Relaxed point defects in MoC (P-6m2)

Each is one defect in a periodic cell, named by the atoms that it adds and removes. Nearby atoms may have rearranged, and its site needn't be the most stable one. Unless it was free, the lattice is the bulk crystal's, which may come from another functional.

Cu in place of one Mo atom (C32CuMo31), relaxed in LDA:
64
Lattice="-7.1926 2.4916 -5.5825 1.4385 7.4748 -5.5825 7.1926 -2.4916 -5.5825" pbc="T T T"
Mo 1.437 7.474 -14.016
C 4.314 4.159 -12.556
C 0.014 6.653 -12.575
C 2.864 6.653 -12.578
C 1.444 4.149 -12.543
Mo -1.423 2.482 -11.165
Mo 1.426 2.484 -11.165
Mo -2.874 4.985 -11.165
Mo 0.006 4.989 -11.165
Mo 2.871 4.988 -11.165
Mo 5.764 4.976 -11.165
Mo -4.316 7.493 -11.165
Mo -1.431 7.477 -11.165
C 2.879 1.662 -9.775
C 1.444 4.149 -9.787
C -1.442 4.151 -9.775
C 4.314 4.159 -9.774
C -2.88 6.642 -9.775
C 0.014 6.653 -9.754
C 2.864 6.653 -9.752
C -0.001 1.745 -9.73
C 7.113 4.107 -9.734
C -4.243 9.093 -9.73
Mo 2.875 0.003 -8.376
Mo 5.756 0.003 -8.373
Mo -4.318 2.494 -8.371
Mo -1.437 2.494 -8.375
Mo 1.44 2.489 -8.376
Mo 4.317 2.493 -8.372
Mo 7.192 2.493 -8.375
Mo -5.753 4.98 -8.371
Mo -2.875 4.984 -8.375
Mo -0.001 4.985 -8.373
Mo 2.88 4.983 -8.373
Mo 5.755 4.981 -8.375
Mo -4.312 7.475 -8.375
Mo -1.438 7.473 -8.373
Mo 1.437 7.474 -8.314
C 4.311 -0.827 -6.971
C 7.192 -0.747 -7.017
C 0.001 1.645 -6.995
C -2.878 1.667 -6.961
C 2.877 1.661 -6.971
C 5.751 1.66 -6.972
C -1.434 4.148 -6.974
C 1.439 4.147 -6.971
C -4.313 4.154 -6.972
C 4.313 4.151 -6.972
C -0.079 6.598 -7.014
C 2.949 6.601 -7.017
Mo 0 0 -5.582
Mo 2.87 0.004 -5.582
Mo -4.329 2.485 -5.582
Mo -1.437 2.484 -5.582
Mo 1.439 2.483 -5.582
Mo -2.874 4.985 -5.582
Mo -0.002 4.995 -5.582
Cu 1.435 7.473 -5.582
C 4.311 -0.827 -4.193
C 0.001 1.645 -4.17
C -2.878 1.667 -4.204
C 2.877 1.661 -4.193
C -1.434 4.148 -4.191
C 1.439 4.147 -4.193

Cu in place of one C atom (C31CuMo32), relaxed in LDA:
64
Lattice="-7.1926 2.4916 -5.5825 1.4385 7.4748 -5.5825 7.1926 -2.4916 -5.5825" pbc="T T T"
C 2.86 6.643 -15.35
Mo -1.428 7.481 -13.955
Mo 1.434 7.386 -13.876
C 1.458 4.172 -12.58
C -0.011 6.619 -12.534
C 2.886 6.633 -12.539
Mo 1.531 2.545 -11.243
Mo 4.334 2.504 -11.162
Mo -2.87 4.996 -11.162
Mo 0.005 4.966 -11.159
Mo 2.897 4.993 -11.162
Mo 5.764 4.989 -11.163
Mo -4.301 7.474 -11.162
Mo -1.438 7.475 -11.156
Cu 0.018 1.671 -9.768
C 2.885 1.688 -9.768
C -1.448 4.139 -9.768
C 1.466 4.146 -9.768
C 7.204 4.141 -9.768
C 4.335 4.164 -9.768
C -2.87 6.648 -9.768
C 0.003 6.631 -9.768
C 2.876 6.647 -9.768
Mo 2.865 0.013 -8.377
Mo 4.334 2.504 -8.374
Mo 7.193 2.482 -8.377
Mo -2.87 4.996 -8.374
Mo 0.005 4.966 -8.377
Mo 2.897 4.993 -8.374
Mo -4.301 7.474 -8.374
Mo -1.438 7.475 -8.38
Mo -1.518 2.532 -8.293
Mo 1.531 2.545 -8.293
C 4.288 -0.827 -7.002
C 7.193 -0.831 -6.969
C -2.904 1.664 -6.951
C 0 1.661 -6.984
C 2.904 1.668 -6.956
C 5.749 1.674 -6.997
C -4.289 4.16 -6.998
C -1.443 4.166 -6.956
C 1.458 4.172 -6.956
C 4.33 4.161 -6.974
C -0.011 6.619 -7.002
C 2.886 6.633 -6.997
C -2.863 6.653 -6.979
Mo 5.675 0.04 -5.66
Mo 1.434 7.386 -5.66
Mo -0.002 0.001 -5.57
Mo 2.869 0.005 -5.576
Mo -4.328 2.504 -5.576
Mo -1.439 2.489 -5.57
Mo 1.44 2.493 -5.57
Mo 0 4.974 -5.576
C 4.312 -0.815 -4.185
C -2.887 1.67 -4.185
C -0.003 1.66 -4.185
C 2.881 1.672 -4.185
C -1.437 4.15 -4.185
C 1.45 4.151 -4.185
Mo -0.002 0.001 -2.801
Mo 2.869 0.005 -2.795
Mo -1.439 2.489 -2.801
Mo 1.44 2.493 -2.801
